Relaxed structures from a DFT study of randomly placed Re atoms on Al sites in Re2Al (I4/mmm); 6.2 per 100 lattice sites, or 19% of the Al sites

They can include metastable forms, forms that only their symmetry keeps from distorting, and reference structures, such as a clean host or a free molecule. Many lattices were held, and may come from another functional. Learned potentials proposed many of the starting structures, and made any amorphous part.

A periodic cell (57 Al and 153 Re atoms), relaxed in PBEsol with the lattice free:
210
Lattice="0.0034 8.9981 -9.473 14.9875 0.0057 0.0001 -0.0047 -11.9976 -9.4731" pbc="T T T"
Re 10.473 -4.47 -17.379
Re 13.512 -4.472 -17.384
Re 1.494 -1.521 -17.399
Re 4.516 -1.523 -17.372
Re 1.502 -4.492 -17.316
Re 4.487 -4.489 -17.313
Re 7.483 -4.482 -17.319
Re 7.5 -1.497 -17.298
Re 10.481 -1.492 -17.336
Re 13.472 -1.504 -17.342
Re 2.996 0.02 -15.891
Re 5.99 -6 -15.771
Re 8.979 -5.965 -15.787
Re 12.011 -5.962 -15.815
Re 14.968 -5.966 -15.772
Re -0.003 -2.983 -15.802
Re 2.981 -2.971 -15.768
Re 9.019 -3.01 -15.768
Re 11.993 -2.995 -15.817
Re 5.976 0.035 -15.789
Re 9.029 0.046 -15.78
Re 11.999 0.018 -15.809
Re 14.971 0.007 -15.823
Re 2.994 -5.982 -15.731
Re 5.977 -2.995 -15.747
Re 7.535 -1.436 -14.25
Re 1.493 -7.494 -14.183
Re 10.512 -7.425 -14.234
Al 13.487 -7.431 -14.204
Al 1.45 -4.453 -14.18
Al 7.504 -4.496 -14.213
Al 10.538 -4.453 -14.21
Al 13.496 -4.437 -14.199
Al 10.555 -1.474 -14.209
Al 13.505 -1.471 -14.192
Al 1.468 -1.428 -14.219
Al 4.434 -1.411 -14.233
Al 1.498 1.512 -14.242
Al 4.453 1.543 -14.234
Al 10.53 1.546 -14.206
Al 13.51 1.518 -14.214
Al 7.485 1.573 -14.198
Re 4.468 -4.486 -14.115
Re 8.981 -5.976 -12.656
Re 6.015 -2.951 -12.687
Re 9.009 -2.994 -12.654
Re 2.973 -2.941 -12.654
Re 3.005 -8.994 -12.582
Re -0.003 -5.977 -12.582
Re 6.018 -6.012 -12.646
Re 12.017 -5.964 -12.619
Re 11.989 -2.977 -12.608
Re 14.982 -2.961 -12.582
Re -0.002 0.024 -12.57
Re 2.982 0.034 -12.609
Re 5.976 0.047 -12.65
Re 9.02 0.04 -12.647
Re 12.003 0.028 -12.6
Re 0.003 2.989 -12.596
Re 2.996 2.997 -12.603
Re 5.99 2.998 -12.563
Re 8.992 3.003 -12.583
Re 12.001 3.015 -12.589
Re 2.958 -6.028 -12.54
Re 7.511 -7.502 -11.1
Re 10.485 -7.498 -11.105
Re 13.471 -7.528 -11.062
Re 4.514 -4.465 -11.079
Re 7.497 -4.472 -11.114
Re 10.475 -4.49 -11.09
Re 4.513 -1.481 -11.109
Re 7.5 -1.473 -11.115
Re 10.482 -1.483 -11.086
Re 10.49 1.504 -11.057
Re 1.505 4.499 -11.06
Re 1.347 -7.64 -10.992
Re 4.585 -7.473 -11.024
Re 13.464 -4.46 -11.039
Re 1.541 -4.403 -11.022
Re 1.526 -1.497 -11.038
Re 13.453 -1.49 -11.038
Re 1.527 1.523 -11.02
Re 4.476 1.487 -11.027
Re 7.507 1.474 -11.041
Re 13.472 1.535 -11.022
Re 4.48 4.527 -11.039
Re 7.508 4.513 -11.019
Re 10.473 4.479 -11.017
Re 13.511 4.479 -11.014
Al 8.946 -11.951 -9.469
Al 11.983 -11.943 -9.483
Al 14.876 -9.105 -9.483
Re 3.042 -8.985 -9.51
Al 6.09 -9.038 -9.469
Al 8.989 -9.009 -9.486
Al 11.947 -9.02 -9.497
Re 2.98 -6.033 -9.532
Al 8.993 -6.003 -9.491
Al 11.933 -6.01 -9.497
Re 0.015 -5.948 -9.518
Al 6.071 -5.946 -9.491
Al 6.02 -2.962 -9.493
Al 8.975 -2.978 -9.491
Al 11.928 -2.987 -9.475
Al 14.96 -2.957 -9.466
Al 3.088 -2.937 -9.469
Al 6.006 -0.062 -9.454
Al 8.993 -0.022 -9.465
Al 11.935 0.009 -9.454
Re 14.984 0.022 -9.517
Re 5.996 2.993 -9.494
Al 0.063 6 -9.456
Al 2.987 6.03 -9.459
Al 8.961 6.027 -9.454
Re 11.985 6.004 -9.485
Al 5.976 6.069 -9.464
Al 3.012 8.936 -9.481
Al 6.024 8.976 -9.474
Al 3.046 -0.031 -9.445
Al 0.033 3.031 -9.434
Al 2.975 3.04 -9.444
Al 9.013 2.968 -9.435
Al 11.968 2.973 -9.433
Re 1.392 -7.59 -7.963
Re 1.532 -4.433 -7.953
Re 4.573 -7.472 -7.948
Re 7.51 -7.497 -7.87
Re 10.488 -7.496 -7.886
Re 13.46 -7.509 -7.945
Re 4.521 -4.479 -7.918
Re 7.505 -4.489 -7.881
Re 10.478 -4.503 -7.893
Re 13.455 -4.482 -7.921
Re 1.521 -1.512 -7.891
Re 10.474 -1.507 -7.87
Re 13.471 -1.499 -7.896
Re 1.513 1.505 -7.875
Re 4.493 1.485 -7.875
Re 7.496 1.482 -7.872
Re 13.482 1.5 -7.878
Re 4.482 4.53 -7.878
Re 7.5 4.512 -7.878
Re 10.481 4.506 -7.877
Re 13.506 4.499 -7.878
Re 4.513 -1.506 -7.817
Re 7.494 -1.504 -7.845
Re 10.486 1.492 -7.829
Re 1.505 4.515 -7.827
Re 2.981 -6.011 -6.452
Re 5.998 -5.995 -6.354
Re 11.997 -5.992 -6.353
Re 14.978 -5.992 -6.417
Re 14.981 -3.009 -6.364
Re 9.004 -5.992 -6.333
Re 2.975 -3.046 -6.31
Re 6.024 -3.032 -6.296
Re 8.998 -3.023 -6.328
Re 11.985 -3.016 -6.346
Re 0.01 -0.02 -6.327
Re 2.982 0.012 -6.299
Re 6.001 0.001 -6.26
Re 9.009 -0.034 -6.296
Re 11.97 -0.044 -6.312
Re 3.015 2.997 -6.307
Re 5.983 3.004 -6.325
Re 8.989 3.001 -6.284
Re 11.993 3.01 -6.285
Re 14.977 2.999 -6.287
Al 1.462 -4.566 -4.766
Re 4.463 -1.562 -4.751
Re 13.471 1.415 -4.752
Al 7.473 4.518 -4.755
Al 4.491 -4.586 -4.746
Al 7.513 -4.542 -4.72
Al 10.508 -4.502 -4.719
Al 13.49 -4.51 -4.74
Al 7.537 -1.57 -4.731
Al 10.502 -1.593 -4.726
Al 13.483 -1.592 -4.734
Al 1.461 -1.548 -4.749
Al 1.524 1.477 -4.73
Al 4.468 1.524 -4.72
Re 7.497 1.499 -4.712
Al 10.497 1.46 -4.74
Al 4.501 4.487 -4.725
Re 2.97 -3.046 -3.175
Re 6.011 -3.04 -3.163
Re 11.965 -0.053 -3.174
Re 0.018 -0.041 -3.176
Re 2.989 0.008 -3.163
Re 5.99 -0.031 -3.197
Re 9.016 -0.039 -3.18
Re 5.985 3.01 -3.169
Re 9.012 3.016 -3.203
Re 11.981 3.003 -3.2
Re 14.953 2.974 -3.229
Re 9.001 -3.022 -3.109
Re 11.992 -3.016 -3.08
Re 14.98 -3.02 -3.129
Re 1.503 -1.51 -1.619
Re 4.493 -1.515 -1.64
Re 7.49 -1.5 -1.616
Re 10.465 -1.476 -1.554
Re 13.51 -1.488 -1.574
Re 1.476 1.481 -1.588
Re 4.526 1.468 -1.584
Re 7.502 1.489 -1.648
Re 10.48 1.493 -1.637
Re 13.468 1.476 -1.649
Al -0.001 -0.006 -0.011

A periodic cell (57 Al and 153 Re atoms), relaxed in PBEsol with the lattice free:
210
Lattice="2.9991 -8.9795 9.4926 -13.4974 1.5056 4.7553 -2.9901 -11.9823 -9.5043" pbc="T T T"
Re -3.159 -11.906 -9.345
Re -4.545 -10.297 -7.632
Re -5.948 -12.099 -6.447
Re -2.977 -12.006 -6.382
Re -9.014 -12.006 -6.335
Re -2.802 -8.933 -6.287
Re -4.538 -10.43 -4.889
Re -4.446 -7.585 -4.853
Al -7.489 -13.497 -4.773
Al -4.437 -13.518 -4.779
Al -13.484 -10.518 -4.754
Al -10.503 -10.501 -4.75
Re -7.424 -10.533 -4.849
Al -1.51 -16.454 -4.745
Re -5.969 -14.965 -3.177
Re -14.977 -12.011 -3.184
Re -11.988 -11.992 -3.154
Re -9 -11.993 -3.19
Re -5.962 -12.02 -3.206
Re -2.991 -11.98 -3.202
Re -14.963 -8.989 -3.193
Re -11.976 -8.984 -3.179
Re -9.009 -8.99 -3.178
Re -2.934 -8.994 -3.213
Re -6.102 -8.881 -3.217
Re -6.042 -6.007 -3.185
Re -2.956 -5.983 -3.161
Re -2.987 -14.981 -3.127
Re -7.493 -10.499 -1.665
Re -4.498 -10.464 -1.706
Re -4.491 -7.495 -1.674
Re -7.495 -16.463 -1.642
Re -4.513 -16.472 -1.588
Re -1.484 -16.475 -1.571
Re -13.484 -13.484 -1.612
Re -10.484 -13.481 -1.618
Re -7.496 -13.474 -1.639
Re -4.484 -13.467 -1.618
Re -1.491 -13.468 -1.609
Re -13.482 -10.495 -1.646
Re -10.489 -10.492 -1.629
Re -1.489 -10.497 -1.614
Re -13.458 -7.477 -1.594
Re -10.488 -7.504 -1.582
Re -7.521 -7.488 -1.593
Re -1.47 -7.503 -1.619
Re -7.491 -4.484 -1.606
Re -4.521 -4.516 -1.598
Re -1.473 -4.5 -1.579
Re -3.031 -2.983 -0.087
Al -6.048 -17.963 -0.008
Re -2.958 -18.005 0.037
Al -0.04 -17.98 0.03
Al -11.973 -14.909 -0.001
Al -8.977 -14.946 -0.002
Al -6.034 -14.934 -0.036
Al -2.974 -14.928 0.01
Al -0.021 -14.916 0.024
Al -14.97 -11.992 -0.012
Al -11.986 -11.983 -0.008
Al -8.994 -11.963 -0.026
Al -2.997 -11.958 -0.017
Al -0.001 -11.965 0.014
Al -5.987 -11.948 -0.04
Al -14.934 -9.051 -0.011
Al -11.988 -9.043 -0.015
Al -8.972 -9.026 -0.019
Al -5.979 -9.001 -0.042
Al -3.008 -8.999 -0.032
Al -14.922 -5.955 0.039
Re -11.983 -6.001 0.013
Al -8.955 -5.992 0
Al -5.992 -6.015 -0.01
Al -3.011 -6.049 -0.018
Al -8.974 -2.971 0.012
Al -6.05 -3.021 0.003
Re -4.565 -16.426 1.501
Re -1.452 -1.676 1.54
Re -4.524 -19.47 1.624
Re -13.478 -16.415 1.574
Re -10.484 -16.442 1.609
Re -7.52 -16.443 1.601
Re -13.489 -13.461 1.614
Re -10.492 -13.461 1.615
Re -1.499 -13.464 1.645
Re -7.507 -13.434 1.576
Re -4.508 -13.438 1.575
Re -13.48 -10.488 1.604
Re -10.493 -10.483 1.593
Re -7.491 -10.475 1.583
Re -4.498 -10.47 1.586
Re -1.498 -10.482 1.613
Re -13.486 -7.515 1.588
Re -10.471 -7.513 1.563
Re -7.491 -7.498 1.588
Re -4.503 -7.493 1.594
Re -1.493 -7.505 1.589
Re -13.479 -4.472 1.59
Re -10.465 -4.487 1.585
Re -7.496 -4.509 1.609
Re -4.497 -4.504 1.586
Re -1.5 -4.527 1.551
Re -10.487 -1.493 1.629
Re -7.512 -1.51 1.624
Re -4.556 -1.529 1.552
Re -1.484 -16.451 1.668
Re -6.024 -14.924 3.103
Re -8.992 -11.957 3.144
Re -6 -11.952 3.135
Re -11.981 -8.984 3.147
Re -8.997 -8.982 3.141
Re -6.002 -8.982 3.138
Re -3.001 -8.979 3.134
Re -11.976 -6.004 3.118
Re -8.998 -6.008 3.139
Re -0.007 -6.002 3.141
Re -11.977 -3.01 3.142
Re 0.026 -3.043 3.142
Re -12.019 -17.985 3.181
Re -8.987 -17.965 3.166
Re -6.037 -17.919 3.17
Re -3.095 -14.96 3.164
Re -12.019 -14.94 3.187
Re -8.973 -14.918 3.167
Re 0.092 -14.945 3.179
Re -11.99 -11.961 3.16
Re -3.017 -11.961 3.176
Re -0.014 -11.971 3.205
Re -0.013 -8.978 3.185
Re -6.014 -6.017 3.168
Re -2.984 -6.012 3.152
Re -9.003 -3.016 3.157
Re -6.021 -3.009 3.165
Re -2.995 -3.03 3.158
Re -12.027 0.035 3.176
Re -9.01 0.002 3.154
Re -3.23 -17.735 3.266
Re -10.469 -16.432 4.698
Re -1.527 -13.556 4.721
Al -7.502 -10.462 4.744
Al -4.52 -10.454 4.748
Al -4.5 -7.527 4.742
Al -13.461 -4.535 4.743
Re -4.487 -4.512 4.741
Al -13.415 -1.559 4.728
Al -10.487 -1.521 4.75
Al -7.546 -1.51 4.748
Al -7.477 -16.422 4.754
Al -4.659 -16.345 4.788
Al -10.479 -13.397 4.755
Al -7.485 -13.432 4.753
Al -4.565 -13.436 4.756
Al -10.493 -10.452 4.76
Re 1.504 -10.485 4.78
Al -1.55 -10.441 4.755
Al -13.476 -7.494 4.751
Al -10.5 -7.481 4.761
Al -7.527 -7.498 4.754
Al -1.503 -7.483 4.756
Al 1.443 -7.43 4.767
Al -10.494 -4.531 4.753
Al -7.548 -4.513 4.756
Al -1.449 -4.504 4.754
Re -11.96 -14.929 6.303
Re -8.977 -14.945 6.345
Re -2.993 -11.963 6.333
Re -0.029 -11.981 6.327
Re -6.018 -6.001 6.33
Re -2.989 -5.996 6.33
Re -6.012 -2.986 6.31
Re -6.026 -14.939 6.389
Re -8.98 -11.955 6.361
Re -5.999 -11.958 6.359
Re -11.983 -11.933 6.361
Re -11.991 -8.967 6.386
Re -8.999 -8.966 6.377
Re -6.004 -8.97 6.352
Re -3.007 -8.969 6.359
Re -0.022 -8.99 6.362
Re -11.988 -5.996 6.376
Re -8.996 -5.989 6.391
Re -0.019 -5.977 6.386
Re -11.982 -3.023 6.357
Re -9.001 -3.009 6.362
Re 1.569 -7.525 7.799
Re -10.482 -13.438 7.905
Re -7.482 -13.441 7.936
Re -10.48 -10.479 7.926
Re -7.48 -10.47 7.895
Re -4.495 -10.468 7.892
Re 1.583 -10.46 7.899
Re -1.532 -10.428 7.949
Re -7.469 -7.486 7.932
Re -4.502 -7.475 7.888
Re -10.509 -4.473 7.944
Re -7.464 -4.464 7.913
Re -10.493 -7.472 7.956
Re -1.514 -7.5 7.955
Al -11.961 -11.958 9.519
Al -8.951 -11.943 9.502
Al -8.92 -9.024 9.491
Al -5.972 -8.991 9.509
Al -3.052 -8.96 9.527
Al -5.955 -5.966 9.504
Re -8.949 -5.928 9.493
Re 0.137 -8.892 9.625
Re -10.435 -7.483 10.98
Re -10.461 -10.497 11.073
Re -7.489 -7.48 11.087
Re -4.51 -7.473 11.128

A periodic cell (57 Al and 153 Re atoms), relaxed in PBEsol with the lattice free:
210
Lattice="-8.9852 2.9932 -9.4872 1.4967 13.4784 4.7473 11.9795 2.9919 -9.487" pbc="T T T"
Re 2.983 11.971 -15.857
Re -0.02 5.994 -15.807
Re 2.981 5.971 -15.785
Re 2.986 8.985 -15.817
Al 1.463 10.507 -14.253
Al -1.549 4.491 -14.226
Al -1.487 7.472 -14.222
Al 1.442 7.53 -14.236
Re 4.487 7.488 -14.243
Al 4.437 10.524 -14.239
Al 4.46 13.448 -14.233
Re 4.462 16.443 -14.225
Re 2.976 5.975 -12.691
Re 5.999 5.965 -12.664
Re 2.966 9.003 -12.667
Re 5.994 8.983 -12.697
Re 5.972 12.005 -12.664
Re 2.955 14.959 -12.662
Re 5.991 14.958 -12.661
Re 5.984 17.975 -12.666
Re -2.986 5.985 -12.619
Re 0 5.989 -12.631
Re -0.003 8.982 -12.621
Re -0.003 11.981 -12.626
Re 2.973 11.983 -12.636
Re 2.969 17.967 -12.642
Re -1.51 4.481 -11.059
Re 4.491 4.511 -11.066
Re 7.47 4.491 -11.095
Re -4.481 7.496 -11.101
Re -1.511 7.511 -11.056
Re 1.516 7.497 -11.068
Re 4.483 7.485 -11.13
Re 7.462 7.482 -11.063
Re -1.508 10.479 -11.103
Re 1.501 10.478 -11.086
Re 4.485 10.479 -11.119
Re 7.436 10.478 -11.076
Re -1.499 13.474 -11.08
Re 1.493 13.47 -11.075
Re 4.48 13.485 -11.103
Re 7.458 13.484 -11.051
Re 1.48 16.446 -11.051
Re 4.482 16.463 -11.083
Re 7.477 16.469 -11.102
Re -4.464 4.507 -11.045
Re 1.497 4.49 -11.025
Re -5.928 2.985 -9.467
Al 8.928 5.938 -9.486
Al -5.935 6.038 -9.464
Al -3.019 6.03 -9.473
Re -0.014 6.011 -9.495
Al 5.967 5.999 -9.486
Al 3.042 6.051 -9.476
Al -5.944 8.97 -9.49
Al -3.004 8.996 -9.491
Al 0.01 9.03 -9.481
Al 3.016 8.989 -9.479
Al 5.899 8.961 -9.498
Re 8.946 9.012 -9.487
Al -2.959 11.968 -9.494
Al 0.001 11.973 -9.484
Al 2.991 11.973 -9.488
Al 5.912 11.987 -9.499
Re 8.974 11.99 -9.493
Al 3.001 14.926 -9.483
Al -2.986 14.998 -9.475
Al -0.029 14.951 -9.482
Al 5.96 14.989 -9.484
Al 8.981 15.025 -9.484
Re 2.951 17.927 -9.474
Al 6.021 17.914 -9.489
Re -7.48 4.485 -7.917
Re -4.473 4.513 -7.892
Re -1.521 4.483 -7.913
Re 1.496 4.491 -7.945
Re 4.508 4.5 -7.914
Re 7.479 4.487 -7.883
Re 10.466 4.467 -7.904
Re -7.461 7.497 -7.902
Re -1.506 7.511 -7.893
Re 1.501 7.495 -7.873
Re 7.454 7.477 -7.922
Re 10.473 7.488 -7.948
Re -4.483 10.47 -7.905
Re -1.503 10.478 -7.89
Re 1.498 10.473 -7.878
Re 4.487 10.48 -7.876
Re 7.42 10.488 -7.935
Re 10.543 10.482 -7.948
Re -4.488 13.489 -7.899
Re -1.505 13.474 -7.89
Re 1.496 13.474 -7.889
Re 4.488 13.484 -7.871
Re 7.462 13.496 -7.941
Re 10.511 13.495 -7.924
Re -1.504 16.474 -7.87
Re 1.477 16.455 -7.893
Re 4.487 16.471 -7.883
Re 7.472 16.469 -7.875
Re 10.486 16.477 -7.877
Re -4.476 7.501 -7.849
Re 4.489 7.485 -7.826
Re -2.993 2.982 -6.35
Re 0.002 2.984 -6.371
Re 2.992 2.977 -6.384
Re 5.986 2.985 -6.353
Re 8.983 5.996 -6.373
Re 8.977 8.995 -6.407
Re -0.005 11.976 -6.357
Re 6.001 11.983 -6.354
Re 8.989 11.977 -6.415
Re 8.98 14.96 -6.367
Re -5.979 2.983 -6.322
Re 2.979 5.926 -6.31
Re -5.975 5.999 -6.293
Re -2.966 5.973 -6.304
Re -0.01 5.974 -6.326
Re 6.003 5.965 -6.307
Re -5.996 9.01 -6.311
Re -2.967 9.01 -6.303
Re -0.017 8.996 -6.295
Re 2.995 9.034 -6.309
Re 6.009 9.003 -6.303
Re -5.985 11.968 -6.325
Re -2.995 11.978 -6.349
Re 2.987 11.984 -6.346
Re 11.959 11.958 -6.325
Re -2.973 14.944 -6.314
Re 6.014 14.948 -6.315
Re -5.985 14.972 -6.278
Re -0.006 14.96 -6.345
Re 2.97 14.958 -6.317
Re 11.96 14.99 -6.309
Al 4.493 4.413 -4.757
Re 1.495 7.485 -4.752
Al 7.55 7.496 -4.759
Al 7.533 10.507 -4.759
Al 10.433 10.458 -4.76
Al 7.523 13.443 -4.755
Al 10.416 13.474 -4.753
Al -1.482 1.508 -4.728
Al 1.51 1.504 -4.734
Al -4.438 4.442 -4.737
Al -1.484 4.432 -4.73
Al 1.479 4.402 -4.749
Re -4.456 7.524 -4.724
Al -1.498 7.479 -4.731
Re 4.508 7.49 -4.737
Al -4.461 10.516 -4.736
Al -1.498 10.534 -4.725
Al 1.491 10.544 -4.733
Al 4.498 10.54 -4.737
Al -4.454 13.426 -4.741
Al -1.473 13.444 -4.738
Al 1.476 13.449 -4.742
Al 4.493 13.429 -4.743
Al -1.464 16.442 -4.736
Al 1.459 16.432 -4.739
Re 4.514 16.432 -4.746
Al 7.531 16.469 -4.742
Al 10.427 16.454 -4.736
Al 13.44 16.462 -4.722
Re 2.994 5.941 -3.195
Re -0.012 5.959 -3.174
Re 6.011 5.973 -3.194
Re -0.006 9.008 -3.165
Re 3 9.025 -3.162
Re 6.01 9.011 -3.182
Re -2.972 14.942 -3.16
Re 2.978 14.945 -3.181
Re 6.018 14.942 -3.173
Re -2.989 2.989 -3.116
Re 0.008 2.977 -3.099
Re 2.997 2.978 -3.117
Re -2.984 5.979 -3.145
Re -2.972 9 -3.109
Re -2.99 11.972 -3.11
Re 0.005 11.989 -3.123
Re 2.996 11.983 -3.127
Re 6.002 11.98 -3.139
Re 8.986 11.974 -3.136
Re -0.001 14.961 -3.141
Re 8.984 14.962 -3.131
Re -1.521 1.472 -1.553
Re 1.527 4.511 -1.571
Re -1.435 7.478 -1.565
Re 1.504 7.48 -1.619
Re 4.501 7.487 -1.628
Re 1.492 10.503 -1.57
Re 4.515 10.497 -1.574
Re -1.49 13.484 -1.584
Re 1.509 13.493 -1.584
Re 4.496 13.486 -1.606
Re 7.484 13.477 -1.588
Re 1.518 1.483 -1.527
Re -1.511 4.494 -1.537
Re -1.469 10.506 -1.549
Re 0.005 2.989 -0.01
Al 0.057 6 -0.008
Al 0.036 9.005 0.002
Re 3.004 8.998 -0.016
Al 0.024 12.03 0.016
Al 3.004 12.037 0.021
Al -2.978 14.957 -0.001
Al 5.97 14.97 0.003
Re 1.507 7.483 1.577
Re 1.498 10.497 1.61
Re 1.507 13.488 1.641
Re 4.499 13.48 1.635
